Relaxed surfaces of Th5Ga2Si5Be4 (P-6m2)

Miller indices refer to the conventional cell with roughly a = 4.0 Å, c = 46.3 Å. A slab's termination, or an adsorbate's site, needn't be the most stable one. Unless it was free, the lattice is the bulk crystal's, which may come from another functional.

A (0001) slab (8 Be, 4 Ga, 10 Si and 10 Th atoms), relaxed in r2SCAN:
32
Lattice="3.979 0 0 -1.9895 3.4459 0 0 0 59.5557" pbc="T T F"
Ga 1.989 1.149 8.051
Si 0 2.297 8.415
Th 0 0 10.58
Be 0 2.297 12.635
Si 1.989 1.149 12.652
Th 0 0 14.767
Be 1.989 1.149 16.9
Si 0 2.297 16.892
Th 0 0 19.017
Si 1.989 1.149 21.142
Be 0 2.297 21.138
Th 0 0 23.264
Be 1.989 1.149 25.407
Si 0 2.297 25.381
Th 0 0 27.487
Ga 1.989 1.149 29.778
Ga 0 2.297 29.778
Th 0 0 32.069
Be 1.989 1.149 34.149
Si 0 2.297 34.175
Th 0 0 36.292
Si 1.989 1.149 38.414
Be 0 2.297 38.417
Th 0 0 40.538
Be 1.989 1.149 42.656
Si 0 2.297 42.663
Th 0 0 44.789
Si 1.989 1.149 46.904
Be 0 2.297 46.92
Th 0 0 48.976
Si 0 2.297 51.141
Ga 1.989 1.149 51.505
